Relaxed structures from a DFT study of these cases:
- a 2-atom Cu cluster on bare hexagonal La2O3(0001)
- a single Cu adatom on bare hexagonal La2O3(0001)
- a 3-atom Cu cluster on bare hexagonal La2O3(0001)
- a 4-atom Cu cluster on bare hexagonal La2O3(0001)
- a 5-atom Cu cluster on bare hexagonal La2O3(0001)
- a 6-atom Cu cluster on bare hexagonal La2O3(0001)

They can include metastable forms and reference structures, such as a clean host or a free molecule. Learned potentials proposed many of the starting structures, and made any amorphous part.

A slab (Cu4La36O54), relaxed in PBEsol with the first 45 atoms held:
94
Lattice="11.7859 0 0 -5.893 10.2069 0 0 0 28.8" pbc="T T F"
O 1.963 1.133 2
O 5.892 1.133 2
O 9.821 1.133 2
O -0.001 4.536 2
O 3.928 4.536 2
O 7.856 4.536 2
O -1.965 7.938 2
O 1.963 7.938 2
O 5.892 7.938 2
La -0.001 2.267 2.603
La 3.928 2.267 2.603
La 7.856 2.267 2.603
La -1.965 5.67 2.603
La 1.963 5.67 2.603
La 5.892 5.67 2.603
La -3.93 9.072 2.603
La -0.001 9.072 2.603
La 3.928 9.072 2.603
O 3.928 -0.001 4.106
O 7.856 -0.001 4.106
O 11.785 -0.001 4.106
O 1.963 3.401 4.106
O 5.892 3.401 4.106
O 9.821 3.401 4.106
O -0.001 6.804 4.106
O 3.928 6.804 4.106
O 7.856 6.804 4.106
La 1.963 1.133 5.585
La 5.892 1.133 5.585
La 9.821 1.133 5.585
La -0.001 4.536 5.585
La 3.928 4.536 5.585
La 7.856 4.536 5.585
La -1.965 7.938 5.585
La 1.963 7.938 5.585
La 5.892 7.938 5.585
O -0.001 2.267 6.241
O 3.928 2.267 6.241
O 7.856 2.267 6.241
O -1.965 5.67 6.241
O 1.963 5.67 6.241
O 5.892 5.67 6.241
O -3.93 9.072 6.241
O -0.001 9.072 6.241
O 3.928 9.072 6.241
O 1.943 1.141 7.995
O 5.892 1.091 7.952
O 9.841 1.141 7.995
O -0.001 4.53 8.007
O -1.94 7.949 7.965
O 1.938 7.95 7.964
O 5.892 7.919 8.039
O 3.94 4.554 8.055
O 7.844 4.554 8.056
La 3.953 2.242 8.648
La 7.831 2.241 8.648
La -0.001 2.268 8.635
La -1.96 5.701 8.644
La 1.957 5.701 8.643
La -3.904 9.066 8.645
La -0.001 9.075 8.645
La 3.901 9.066 8.645
La 5.892 5.669 8.707
O 5.892 3.132 10.025
O 3.876 0.024 10.098
O 7.907 0.025 10.098
O 0 6.782 10.099
O -3.763 6.962 10.087
O 3.76 6.961 10.087
O -0.001 0.006 10.231
O 1.973 3.392 10.175
O 9.81 3.39 10.175
O 5.891 5.608 11.539
La 1.992 1.145 11.614
La 9.79 1.145 11.615
La 5.891 1.154 11.605
La 3.836 4.487 11.559
La 7.946 4.486 11.559
La -0.001 4.569 11.597
La -1.939 7.91 11.598
La 1.936 7.91 11.599
La 5.891 7.925 11.563
O -0.001 9.082 12.108
O 3.923 2.28 12.209
O 7.86 2.28 12.211
O -1.959 5.654 12.195
O 1.957 5.654 12.198
O -3.797 9.079 12.326
O 3.795 9.078 12.326
O -0.001 2.397 12.363
Cu -0.002 1.172 13.862
Cu -4.756 9.31 13.966
Cu 4.755 9.309 13.966
Cu 5.893 7.296 14.534

A slab (Cu4La36O54), relaxed in rev-vdW-DF2 with the first 45 atoms held:
94
Lattice="11.7859 0 0 -5.893 10.2069 0 0 0 28.8" pbc="T T F"
O 1.963 1.133 2
O 5.892 1.133 2
O 9.821 1.133 2
O -0.001 4.536 2
O 3.928 4.536 2
O 7.856 4.536 2
O -1.965 7.938 2
O 1.963 7.938 2
O 5.892 7.938 2
La -0.001 2.267 2.603
La 3.928 2.267 2.603
La 7.856 2.267 2.603
La -1.965 5.67 2.603
La 1.963 5.67 2.603
La 5.892 5.67 2.603
La -3.93 9.072 2.603
La -0.001 9.072 2.603
La 3.928 9.072 2.603
O 3.928 -0.001 4.106
O 7.856 -0.001 4.106
O 11.785 -0.001 4.106
O 1.963 3.401 4.106
O 5.892 3.401 4.106
O 9.821 3.401 4.106
O -0.001 6.804 4.106
O 3.928 6.804 4.106
O 7.856 6.804 4.106
La 1.963 1.133 5.585
La 5.892 1.133 5.585
La 9.821 1.133 5.585
La -0.001 4.536 5.585
La 3.928 4.536 5.585
La 7.856 4.536 5.585
La -1.965 7.938 5.585
La 1.963 7.938 5.585
La 5.892 7.938 5.585
O -0.001 2.267 6.241
O 3.928 2.267 6.241
O 7.856 2.267 6.241
O -1.965 5.67 6.241
O 1.963 5.67 6.241
O 5.892 5.67 6.241
O -3.93 9.072 6.241
O -0.001 9.072 6.241
O 3.928 9.072 6.241
O 1.944 1.139 8.032
O 5.892 1.097 7.992
O 9.841 1.14 8.033
O -0.001 4.53 8.038
O -1.943 7.948 8.002
O 1.941 7.948 8.002
O 3.943 4.552 8.073
O 7.841 4.552 8.073
O 5.892 7.918 8.069
La 3.949 2.246 8.695
La 7.834 2.247 8.695
La -0.001 2.271 8.681
La -1.964 5.694 8.688
La 1.962 5.694 8.687
La 5.892 5.668 8.74
La -3.905 9.066 8.692
La -0.001 9.074 8.693
La 3.903 9.066 8.692
O 5.891 3.167 10.114
O 3.876 0.014 10.173
O 7.907 0.015 10.173
O 1.981 3.402 10.236
O 9.803 3.405 10.235
O 0 6.781 10.182
O -3.779 6.934 10.169
O 3.777 6.933 10.169
O 0 0.002 10.305
La 1.982 1.143 11.72
La 9.803 1.145 11.718
La 5.893 1.156 11.725
La 3.85 4.494 11.687
La 7.937 4.495 11.688
La 0.001 4.58 11.704
La -1.944 7.915 11.711
La 1.943 7.913 11.71
La 5.893 7.925 11.693
O 5.893 5.612 11.777
O 3.923 2.271 12.346
O 7.863 2.272 12.345
O -1.96 5.663 12.345
O 1.961 5.662 12.346
O 0 9.084 12.261
O 0 2.389 12.438
O -3.82 9.075 12.449
O 3.818 9.075 12.445
Cu -0.002 1.215 14.074
Cu -4.745 9.321 14.153
Cu 4.738 9.323 14.152
Cu 5.884 7.267 14.72

A slab (Cu4La36O54), relaxed in PBEsol with the first 45 atoms held:
94
Lattice="11.7859 0 0 -5.893 10.2069 0 0 0 28.8" pbc="T T F"
O 1.963 1.133 2
O 5.892 1.133 2
O 9.821 1.133 2
O -0.001 4.536 2
O 3.928 4.536 2
O 7.856 4.536 2
O -1.965 7.938 2
O 1.963 7.938 2
O 5.892 7.938 2
La -0.001 2.267 2.603
La 3.928 2.267 2.603
La 7.856 2.267 2.603
La -1.965 5.67 2.603
La 1.963 5.67 2.603
La 5.892 5.67 2.603
La -3.93 9.072 2.603
La -0.001 9.072 2.603
La 3.928 9.072 2.603
O 3.928 -0.001 4.106
O 7.856 -0.001 4.106
O 11.785 -0.001 4.106
O 1.963 3.401 4.106
O 5.892 3.401 4.106
O 9.821 3.401 4.106
O -0.001 6.804 4.106
O 3.928 6.804 4.106
O 7.856 6.804 4.106
La 1.963 1.133 5.585
La 5.892 1.133 5.585
La 9.821 1.133 5.585
La -0.001 4.536 5.585
La 3.928 4.536 5.585
La 7.856 4.536 5.585
La -1.965 7.938 5.585
La 1.963 7.938 5.585
La 5.892 7.938 5.585
O -0.001 2.267 6.241
O 3.928 2.267 6.241
O 7.856 2.267 6.241
O -1.965 5.67 6.241
O 1.963 5.67 6.241
O 5.892 5.67 6.241
O -3.93 9.072 6.241
O -0.001 9.072 6.241
O 3.928 9.072 6.241
O 1.982 7.903 7.949
O 1.953 1.109 8.011
O 9.806 1.145 8.029
O 5.921 1.157 8.033
O 0.026 4.555 7.969
O 3.893 4.557 7.954
O 5.903 7.947 7.988
O -1.996 7.95 8.03
O 7.858 4.497 8.061
La 0 2.295 8.641
La 3.922 2.297 8.642
La 1.961 5.682 8.645
La 5.866 5.665 8.648
La -3.952 9.064 8.638
La 0.039 9.056 8.649
La 3.909 9.057 8.644
La 7.871 2.242 8.698
La -1.936 5.663 8.658
O 1.974 9.956 10.028
O 11.727 0.024 10.149
O 1.989 3.351 10.146
O -1.75 3.514 10.07
O 5.565 3.5 10.146
O 7.746 6.748 10.149
O 4.023 6.793 10.134
O 0.011 6.886 10.053
O 3.995 0.093 10.194
O 7.867 2.24 11.509
La 7.944 4.588 11.546
La 1.927 1.128 11.588
La 5.825 1.121 11.58
La 9.903 1.09 11.559
La 0.006 4.505 11.614
La 3.9 4.547 11.608
La 5.885 7.941 11.605
La -1.934 7.99 11.578
La 1.958 7.975 11.605
O -1.924 5.731 12.096
O 1.945 5.693 12.099
O -3.925 9.068 12.11
O -0.003 2.249 12.223
O -0.001 9.104 12.219
O 3.936 9.083 12.216
O 3.796 2.216 12.437
O 5.869 5.732 12.412
Cu 6.18 4.637 13.88
Cu 4.798 2.643 13.984
Cu 8.516 4.369 14.518
Cu 6.797 2.875 15.096

A slab (Cu4La36O54), relaxed in rev-vdW-DF2 with the first 45 atoms held:
94
Lattice="11.7859 0 0 -5.893 10.2069 0 0 0 28.8" pbc="T T F"
O 1.963 1.133 2
O 5.892 1.133 2
O 9.821 1.133 2
O -0.001 4.536 2
O 3.928 4.536 2
O 7.856 4.536 2
O -1.965 7.938 2
O 1.963 7.938 2
O 5.892 7.938 2
La -0.001 2.267 2.603
La 3.928 2.267 2.603
La 7.856 2.267 2.603
La -1.965 5.67 2.603
La 1.963 5.67 2.603
La 5.892 5.67 2.603
La -3.93 9.072 2.603
La -0.001 9.072 2.603
La 3.928 9.072 2.603
O 3.928 -0.001 4.106
O 7.856 -0.001 4.106
O 11.785 -0.001 4.106
O 1.963 3.401 4.106
O 5.892 3.401 4.106
O 9.821 3.401 4.106
O -0.001 6.804 4.106
O 3.928 6.804 4.106
O 7.856 6.804 4.106
La 1.963 1.133 5.585
La 5.892 1.133 5.585
La 9.821 1.133 5.585
La -0.001 4.536 5.585
La 3.928 4.536 5.585
La 7.856 4.536 5.585
La -1.965 7.938 5.585
La 1.963 7.938 5.585
La 5.892 7.938 5.585
O -0.001 2.267 6.241
O 3.928 2.267 6.241
O 7.856 2.267 6.241
O -1.965 5.67 6.241
O 1.963 5.67 6.241
O 5.892 5.67 6.241
O -3.93 9.072 6.241
O -0.001 9.072 6.241
O 3.928 9.072 6.241
O 1.956 1.122 8.034
O 5.909 1.149 8.048
O 9.81 1.137 8.046
O 0.012 4.545 8.022
O 3.911 4.545 8.009
O 1.977 7.925 7.999
O 5.893 7.943 8.023
O 7.859 4.515 8.062
O -1.982 7.94 8.051
La -0.005 2.28 8.685
La 3.927 2.278 8.684
La 7.866 2.26 8.723
La -1.953 5.663 8.71
La 1.962 5.683 8.685
La 5.882 5.667 8.694
La -3.94 9.067 8.683
La 0.02 9.062 8.692
La 3.917 9.063 8.686
O -1.859 3.43 10.145
O 0.033 6.86 10.138
O 1.956 10.086 10.137
O 3.951 0.046 10.225
O 11.77 0 10.208
O 1.989 3.378 10.215
O 5.72 3.448 10.218
O 3.969 6.789 10.193
O 7.779 6.786 10.209
La 1.925 1.115 11.696
La 5.87 1.123 11.697
La 9.865 1.11 11.677
La 0.014 4.513 11.701
La 3.89 4.547 11.684
La 7.915 4.559 11.732
La -1.954 7.976 11.699
La 1.955 7.96 11.705
La 5.887 7.963 11.701
O 7.877 2.241 11.986
O -1.917 5.708 12.194
O -0.004 2.257 12.332
O 1.952 5.684 12.265
O -3.933 9.071 12.297
O -0.001 9.091 12.333
O 3.93 9.078 12.322
O 3.831 2.214 12.49
O 5.839 5.734 12.462
Cu 6.064 4.752 14.065
Cu 4.68 2.711 14.151
Cu 8.328 4.575 14.91
Cu 6.531 3.087 15.516

A slab (Cu5La36O54, net moment 1 μB), relaxed in r2SCAN+rVV10 with the first 45 atoms held:
95
Lattice="11.7859 0 0 -5.893 10.2069 0 0 0 28.8" pbc="T T F"
O 1.963 1.133 2
O 5.892 1.133 2
O 9.821 1.133 2
O -0.001 4.536 2
O 3.928 4.536 2
O 7.856 4.536 2
O -1.965 7.938 2
O 1.963 7.938 2
O 5.892 7.938 2
La -0.001 2.267 2.603
La 3.928 2.267 2.603
La 7.856 2.267 2.603
La -1.965 5.67 2.603
La 1.963 5.67 2.603
La 5.892 5.67 2.603
La -3.93 9.072 2.603
La -0.001 9.072 2.603
La 3.928 9.072 2.603
O 3.928 -0.001 4.106
O 7.856 -0.001 4.106
O 11.785 -0.001 4.106
O 1.963 3.401 4.106
O 5.892 3.401 4.106
O 9.821 3.401 4.106
O -0.001 6.804 4.106
O 3.928 6.804 4.106
O 7.856 6.804 4.106
La 1.963 1.133 5.585
La 5.892 1.133 5.585
La 9.821 1.133 5.585
La -0.001 4.536 5.585
La 3.928 4.536 5.585
La 7.856 4.536 5.585
La -1.965 7.938 5.585
La 1.963 7.938 5.585
La 5.892 7.938 5.585
O -0.001 2.267 6.241
O 3.928 2.267 6.241
O 7.856 2.267 6.241
O -1.965 5.67 6.241
O 1.963 5.67 6.241
O 5.892 5.67 6.241
O -3.93 9.072 6.241
O -0.001 9.072 6.241
O 3.928 9.072 6.241
O 5.887 1.127 8.024
O 3.973 4.537 7.983
O 7.822 4.559 7.968
O 5.886 7.885 7.981
O -1.951 7.96 8.037
O 1.937 7.967 8.032
O 1.96 1.148 8.095
O 9.841 1.142 8.087
O -0.009 4.503 8.114
La 0.006 2.237 8.728
La 3.949 2.295 8.708
La 7.846 2.304 8.681
La -2.015 5.676 8.662
La 2.014 5.673 8.676
La 5.894 5.661 8.694
La -3.962 9.047 8.701
La 3.952 9.038 8.685
La -0.008 9.09 8.681
O 5.85 9.855 10.111
O 3.927 0.016 10.231
O 5.991 3.332 10.208
O 2.234 3.649 10.195
O 9.541 3.617 10.189
O -3.897 6.793 10.164
O 0.024 6.76 10.239
O 3.82 6.79 10.194
O 7.881 0.11 10.265
O 0.016 2.213 11.289
La -0.038 4.55 11.455
La 9.801 1.035 11.618
La 2.05 1.11 11.712
La 5.943 1.158 11.748
La 7.845 4.561 11.71
La 1.952 7.931 11.731
La -1.954 8.008 11.69
La 5.892 7.954 11.721
La 3.872 4.529 11.8
O 5.868 5.667 12.229
O 3.991 2.245 12.347
O -3.912 9.081 12.303
O 0.018 9.098 12.279
O 3.906 9.055 12.317
O -1.988 5.798 12.443
O 1.903 5.721 12.546
O 7.882 2.26 12.612
Cu 9.229 2.719 13.92
Cu 1.206 4.684 14.03
Cu -1.409 4.811 13.979
Cu 1.989 2.503 14.438
Cu -0.285 2.882 14.508

A slab (Cu5La36O54, net moment 1 μB), relaxed in r2SCAN+rVV10 with the first 45 atoms held:
95
Lattice="11.7859 0 0 -5.893 10.2069 0 0 0 28.8" pbc="T T F"
O 1.963 1.133 2
O 5.892 1.133 2
O 9.821 1.133 2
O -0.001 4.536 2
O 3.928 4.536 2
O 7.856 4.536 2
O -1.965 7.938 2
O 1.963 7.938 2
O 5.892 7.938 2
La -0.001 2.267 2.603
La 3.928 2.267 2.603
La 7.856 2.267 2.603
La -1.965 5.67 2.603
La 1.963 5.67 2.603
La 5.892 5.67 2.603
La -3.93 9.072 2.603
La -0.001 9.072 2.603
La 3.928 9.072 2.603
O 3.928 -0.001 4.106
O 7.856 -0.001 4.106
O 11.785 -0.001 4.106
O 1.963 3.401 4.106
O 5.892 3.401 4.106
O 9.821 3.401 4.106
O -0.001 6.804 4.106
O 3.928 6.804 4.106
O 7.856 6.804 4.106
La 1.963 1.133 5.585
La 5.892 1.133 5.585
La 9.821 1.133 5.585
La -0.001 4.536 5.585
La 3.928 4.536 5.585
La 7.856 4.536 5.585
La -1.965 7.938 5.585
La 1.963 7.938 5.585
La 5.892 7.938 5.585
O -0.001 2.267 6.241
O 3.928 2.267 6.241
O 7.856 2.267 6.241
O -1.965 5.67 6.241
O 1.963 5.67 6.241
O 5.892 5.67 6.241
O -3.93 9.072 6.241
O -0.001 9.072 6.241
O 3.928 9.072 6.241
O 1.97 1.128 7.995
O 9.817 1.116 7.98
O 3.927 4.522 8.024
O 7.874 4.535 8.042
O -1.956 7.931 8.044
O 1.969 7.955 7.999
O 5.875 7.955 8.024
O 5.887 1.133 8.057
O -0.016 4.547 8.072
La -0.01 2.226 8.645
La 7.883 2.247 8.682
La 3.909 2.255 8.672
La -1.988 5.693 8.693
La 1.986 5.706 8.659
La 5.895 5.687 8.687
La -3.931 9.07 8.704
La 0.016 9.061 8.713
La 3.915 9.08 8.7
O 7.915 0.028 10.127
O 0.136 6.818 10.145
O 7.747 6.84 10.133
O 3.847 0.024 10.172
O 0.01 0.08 10.187
O 9.88 3.248 10.162
O 1.932 3.353 10.193
O 5.897 3.445 10.214
O 3.909 6.766 10.171
La 0.027 4.49 11.386
La 5.882 1.178 11.617
La 1.968 1.132 11.715
La 9.804 1.139 11.716
La 3.962 4.517 11.68
La 7.778 4.498 11.709
La 5.893 7.926 11.698
La 1.94 7.94 11.758
La -1.968 8.014 11.778
O -1.988 5.662 11.953
O 0.003 9.154 12.134
O 3.924 9.064 12.237
O 3.934 2.268 12.263
O 7.83 2.253 12.256
O 1.989 5.615 12.321
O 5.877 5.666 12.318
O -3.95 9.085 12.297
O 0.003 2.272 12.484
Cu -1.542 5.516 13.822
Cu 1.089 5.605 13.999
Cu -0.226 3.372 14.066
Cu -0.351 7.311 14.781
Cu -0.353 5.05 15.691

A slab (Cu5La36O54, net moment 1 μB), relaxed in r2SCAN+rVV10 with the first 45 atoms held:
95
Lattice="11.7859 0 0 -5.893 10.2069 0 0 0 28.8" pbc="T T F"
O 1.963 1.133 2
O 5.892 1.133 2
O 9.821 1.133 2
O -0.001 4.536 2
O 3.928 4.536 2
O 7.856 4.536 2
O -1.965 7.938 2
O 1.963 7.938 2
O 5.892 7.938 2
La -0.001 2.267 2.603
La 3.928 2.267 2.603
La 7.856 2.267 2.603
La -1.965 5.67 2.603
La 1.963 5.67 2.603
La 5.892 5.67 2.603
La -3.93 9.072 2.603
La -0.001 9.072 2.603
La 3.928 9.072 2.603
O 3.928 -0.001 4.106
O 7.856 -0.001 4.106
O 11.785 -0.001 4.106
O 1.963 3.401 4.106
O 5.892 3.401 4.106
O 9.821 3.401 4.106
O -0.001 6.804 4.106
O 3.928 6.804 4.106
O 7.856 6.804 4.106
La 1.963 1.133 5.585
La 5.892 1.133 5.585
La 9.821 1.133 5.585
La -0.001 4.536 5.585
La 3.928 4.536 5.585
La 7.856 4.536 5.585
La -1.965 7.938 5.585
La 1.963 7.938 5.585
La 5.892 7.938 5.585
O -0.001 2.267 6.241
O 3.928 2.267 6.241
O 7.856 2.267 6.241
O -1.965 5.67 6.241
O 1.963 5.67 6.241
O 5.892 5.67 6.241
O -3.93 9.072 6.241
O -0.001 9.072 6.241
O 3.928 9.072 6.241
O 5.891 1.145 8.037
O 9.827 1.136 8.025
O 0.004 4.529 8.018
O 3.916 4.54 7.984
O -1.976 7.937 8.034
O 1.975 7.928 8.031
O 5.884 7.945 7.987
O 1.96 1.134 8.054
O 7.861 4.53 8.06
La 5.859 5.688 8.646
La 7.874 2.238 8.675
La -0.006 2.273 8.718
La 3.922 2.298 8.676
La -1.929 5.669 8.671
La 1.964 5.657 8.702
La -3.957 9.062 8.675
La 0.015 9.063 8.684
La 3.936 9.076 8.703
O -1.963 3.424 10.138
O 2.034 3.447 10.135
O 5.885 10.119 10.143
O 5.828 3.496 10.18
O 0.004 6.828 10.155
O 4.005 6.762 10.194
O 7.758 6.807 10.183
O -1.935 10.191 10.211
O 1.947 10.166 10.151
La 7.822 4.56 11.401
La 2.006 1.107 11.617
La 5.834 1.098 11.681
La 3.926 4.527 11.718
La 1.953 7.944 11.692
La 5.897 7.942 11.718
La -1.965 7.999 11.677
La 9.854 1.119 11.772
La 0.015 4.516 11.769
O 0.069 2.228 12.093
O 7.815 2.254 12.131
O -1.981 5.716 12.186
O 3.915 2.257 12.261
O 1.966 5.674 12.264
O -3.925 9.084 12.262
O -0.003 9.07 12.301
O 3.926 9.062 12.273
O 5.899 5.666 12.497
Cu 8.063 2.845 13.933
Cu -2.384 5.133 13.959
Cu 6.843 5.081 14.095
Cu -1.538 3.092 14.787
Cu 8.293 4.222 15.726

A slab (Cu5La36O54, net moment 1 μB), relaxed in r2SCAN+rVV10 with the first 45 atoms held:
95
Lattice="11.7859 0 0 -5.893 10.2069 0 0 0 28.8" pbc="T T F"
O 1.963 1.133 2
O 5.892 1.133 2
O 9.821 1.133 2
O -0.001 4.536 2
O 3.928 4.536 2
O 7.856 4.536 2
O -1.965 7.938 2
O 1.963 7.938 2
O 5.892 7.938 2
La -0.001 2.267 2.603
La 3.928 2.267 2.603
La 7.856 2.267 2.603
La -1.965 5.67 2.603
La 1.963 5.67 2.603
La 5.892 5.67 2.603
La -3.93 9.072 2.603
La -0.001 9.072 2.603
La 3.928 9.072 2.603
O 3.928 -0.001 4.106
O 7.856 -0.001 4.106
O 11.785 -0.001 4.106
O 1.963 3.401 4.106
O 5.892 3.401 4.106
O 9.821 3.401 4.106
O -0.001 6.804 4.106
O 3.928 6.804 4.106
O 7.856 6.804 4.106
La 1.963 1.133 5.585
La 5.892 1.133 5.585
La 9.821 1.133 5.585
La -0.001 4.536 5.585
La 3.928 4.536 5.585
La 7.856 4.536 5.585
La -1.965 7.938 5.585
La 1.963 7.938 5.585
La 5.892 7.938 5.585
O -0.001 2.267 6.241
O 3.928 2.267 6.241
O 7.856 2.267 6.241
O -1.965 5.67 6.241
O 1.963 5.67 6.241
O 5.892 5.67 6.241
O -3.93 9.072 6.241
O -0.001 9.072 6.241
O 3.928 9.072 6.241
O 3.962 4.573 7.982
O 7.81 4.562 7.973
O 1.956 7.942 8.004
O 5.877 7.889 7.982
O 1.943 1.145 8.128
O 5.908 1.099 8.051
O 9.827 1.135 8.104
O 0 4.529 8.104
O -1.927 7.941 8.051
La -0.023 2.28 8.703
La 3.963 2.316 8.683
La 7.837 2.318 8.69
La -2.018 5.661 8.691
La 2 5.681 8.701
La 5.896 5.667 8.702
La -3.954 9.017 8.684
La 3.936 9.034 8.701
La 0.026 9.056 8.692
O 9.497 3.588 10.116
O 5.86 3.362 10.153
O 2.326 3.566 10.211
O -3.911 6.852 10.153
O 5.931 9.81 10.212
O 3.902 0.014 10.251
O 0.113 6.755 10.275
O 3.781 6.888 10.291
O 2.063 10.131 10.276
O -0.044 2.292 11.174
La 1.966 1.132 11.484
La 9.73 1.147 11.599
La -0.058 4.607 11.6
La 5.914 1.089 11.71
La 7.855 4.536 11.719
La -1.916 7.941 11.711
La 3.911 4.501 11.788
La 2.013 7.909 11.843
La 5.914 7.97 11.788
O 5.875 5.68 12.219
O 7.837 2.257 12.28
O -1.966 5.692 12.28
O 0.04 9.048 12.309
O 4.032 2.198 12.483
O -3.817 9.016 12.484
O 1.924 5.636 12.647
O 3.937 9.123 12.647
Cu 10.942 0.006 13.905
Cu 1.536 4.128 13.905
Cu 2.81 2.14 14.011
Cu -4.379 10.104 14.011
Cu 0.49 1.984 14.311

A slab (Cu5La36O54, net moment 1 μB), relaxed in r2SCAN+rVV10 with the first 45 atoms held:
95
Lattice="11.7859 0 0 -5.893 10.2069 0 0 0 28.8" pbc="T T F"
O 1.963 1.133 2
O 5.892 1.133 2
O 9.821 1.133 2
O -0.001 4.536 2
O 3.928 4.536 2
O 7.856 4.536 2
O -1.965 7.938 2
O 1.963 7.938 2
O 5.892 7.938 2
La -0.001 2.267 2.603
La 3.928 2.267 2.603
La 7.856 2.267 2.603
La -1.965 5.67 2.603
La 1.963 5.67 2.603
La 5.892 5.67 2.603
La -3.93 9.072 2.603
La -0.001 9.072 2.603
La 3.928 9.072 2.603
O 3.928 -0.001 4.106
O 7.856 -0.001 4.106
O 11.785 -0.001 4.106
O 1.963 3.401 4.106
O 5.892 3.401 4.106
O 9.821 3.401 4.106
O -0.001 6.804 4.106
O 3.928 6.804 4.106
O 7.856 6.804 4.106
La 1.963 1.133 5.585
La 5.892 1.133 5.585
La 9.821 1.133 5.585
La -0.001 4.536 5.585
La 3.928 4.536 5.585
La 7.856 4.536 5.585
La -1.965 7.938 5.585
La 1.963 7.938 5.585
La 5.892 7.938 5.585
O -0.001 2.267 6.241
O 3.928 2.267 6.241
O 7.856 2.267 6.241
O -1.965 5.67 6.241
O 1.963 5.67 6.241
O 5.892 5.67 6.241
O -3.93 9.072 6.241
O -0.001 9.072 6.241
O 3.928 9.072 6.241
O 5.949 1.155 7.992
O 9.78 1.156 7.967
O 0.006 4.55 8.032
O 7.866 4.475 7.991
O 3.901 4.551 7.992
O 1.954 7.925 8.032
O 1.958 1.121 8.135
O -1.965 7.938 8.094
O 5.901 7.948 8.136
La -0.066 2.281 8.669
La 3.988 2.29 8.675
La 7.873 2.258 8.71
La -1.984 5.641 8.732
La 5.903 5.607 8.675
La 1.966 5.669 8.696
La -3.899 9.054 8.697
La 0.015 9.102 8.732
La 3.883 9.121 8.669
O 11.463 0.184 10.192
O 4.228 0.297 10.174
O -1.872 3.398 10.173
O 7.751 6.393 10.173
O 2.012 10.125 10.173
O 2.007 3.41 10.262
O 5.733 3.494 10.268
O 0.023 6.79 10.26
O 3.941 6.764 10.262
O -3.875 9.04 11.168
La 1.965 1.183 11.392
La 5.848 7.913 11.393
La 0.017 4.561 11.739
La 1.95 7.91 11.739
La 5.848 1.118 11.784
La 9.832 1.127 11.763
La 3.935 4.531 11.844
La 7.848 4.581 11.784
La -1.96 7.934 11.909
O 7.844 2.274 12.198
O -1.93 5.663 12.354
O 1.973 5.664 12.369
O 0.021 9.045 12.353
O 0.022 2.304 12.488
O 3.908 9.034 12.489
O 3.887 2.239 12.602
O 5.897 5.72 12.601
Cu 3.065 0.938 13.916
Cu 0.608 1.074 13.903
Cu 6.612 7.082 13.915
Cu 5.266 9.142 13.904
Cu -4.193 9.224 14.271

A slab (Cu5La36O54, net moment 1 μB), relaxed in r2SCAN+rVV10 with the first 45 atoms held:
95
Lattice="11.7859 0 0 -5.893 10.2069 0 0 0 28.8" pbc="T T F"
O 1.963 1.133 2
O 5.892 1.133 2
O 9.821 1.133 2
O -0.001 4.536 2
O 3.928 4.536 2
O 7.856 4.536 2
O -1.965 7.938 2
O 1.963 7.938 2
O 5.892 7.938 2
La -0.001 2.267 2.603
La 3.928 2.267 2.603
La 7.856 2.267 2.603
La -1.965 5.67 2.603
La 1.963 5.67 2.603
La 5.892 5.67 2.603
La -3.93 9.072 2.603
La -0.001 9.072 2.603
La 3.928 9.072 2.603
O 3.928 -0.001 4.106
O 7.856 -0.001 4.106
O 11.785 -0.001 4.106
O 1.963 3.401 4.106
O 5.892 3.401 4.106
O 9.821 3.401 4.106
O -0.001 6.804 4.106
O 3.928 6.804 4.106
O 7.856 6.804 4.106
La 1.963 1.133 5.585
La 5.892 1.133 5.585
La 9.821 1.133 5.585
La -0.001 4.536 5.585
La 3.928 4.536 5.585
La 7.856 4.536 5.585
La -1.965 7.938 5.585
La 1.963 7.938 5.585
La 5.892 7.938 5.585
O -0.001 2.267 6.241
O 3.928 2.267 6.241
O 7.856 2.267 6.241
O -1.965 5.67 6.241
O 1.963 5.67 6.241
O 5.892 5.67 6.241
O -3.93 9.072 6.241
O -0.001 9.072 6.241
O 3.928 9.072 6.241
O 1.964 1.134 8.036
O 5.893 1.139 8.021
O 9.819 1.125 8.03
O 0.004 4.542 8.031
O 3.925 4.536 8.019
O 7.849 4.541 8.013
O -1.969 7.932 8.021
O 1.973 7.934 8.02
O 5.888 7.94 8.019
La -0.01 2.272 8.689
La 3.933 2.269 8.686
La 7.861 2.279 8.684
La -1.974 5.661 8.685
La 1.968 5.668 8.676
La 5.894 5.669 8.678
La -3.928 9.067 8.686
La -0.001 9.072 8.675
La 3.931 9.069 8.676
O 9.796 3.41 10.094
O 1.981 3.405 10.173
O 5.885 3.414 10.16
O 0.016 6.843 10.182
O 3.938 6.795 10.178
O 7.837 6.811 10.159
O -5.882 10.19 10.172
O -1.911 10.169 10.186
O 1.935 10.179 10.183
La 5.934 1.135 11.664
La 9.806 1.118 11.664
La 1.894 1.173 11.672
La 7.844 4.541 11.673
La 0.008 4.557 11.664
La 3.928 4.576 11.673
La -1.947 7.905 11.664
La 1.991 7.922 11.666
La 5.86 7.918 11.671
O -0.05 2.296 12.166
O 7.873 2.275 12.213
O -1.964 5.652 12.202
O 3.942 2.309 12.28
O 1.971 5.673 12.261
O 5.887 5.673 12.267
O -3.959 9.039 12.287
O 3.929 9.064 12.255
O 0.074 9.029 12.417
Cu 3.9 1.528 14.03
Cu -3.301 9.47 14.034
Cu -0.817 9.546 14.053
Cu 1.769 1.252 15.067
Cu 3.769 0.097 15.802
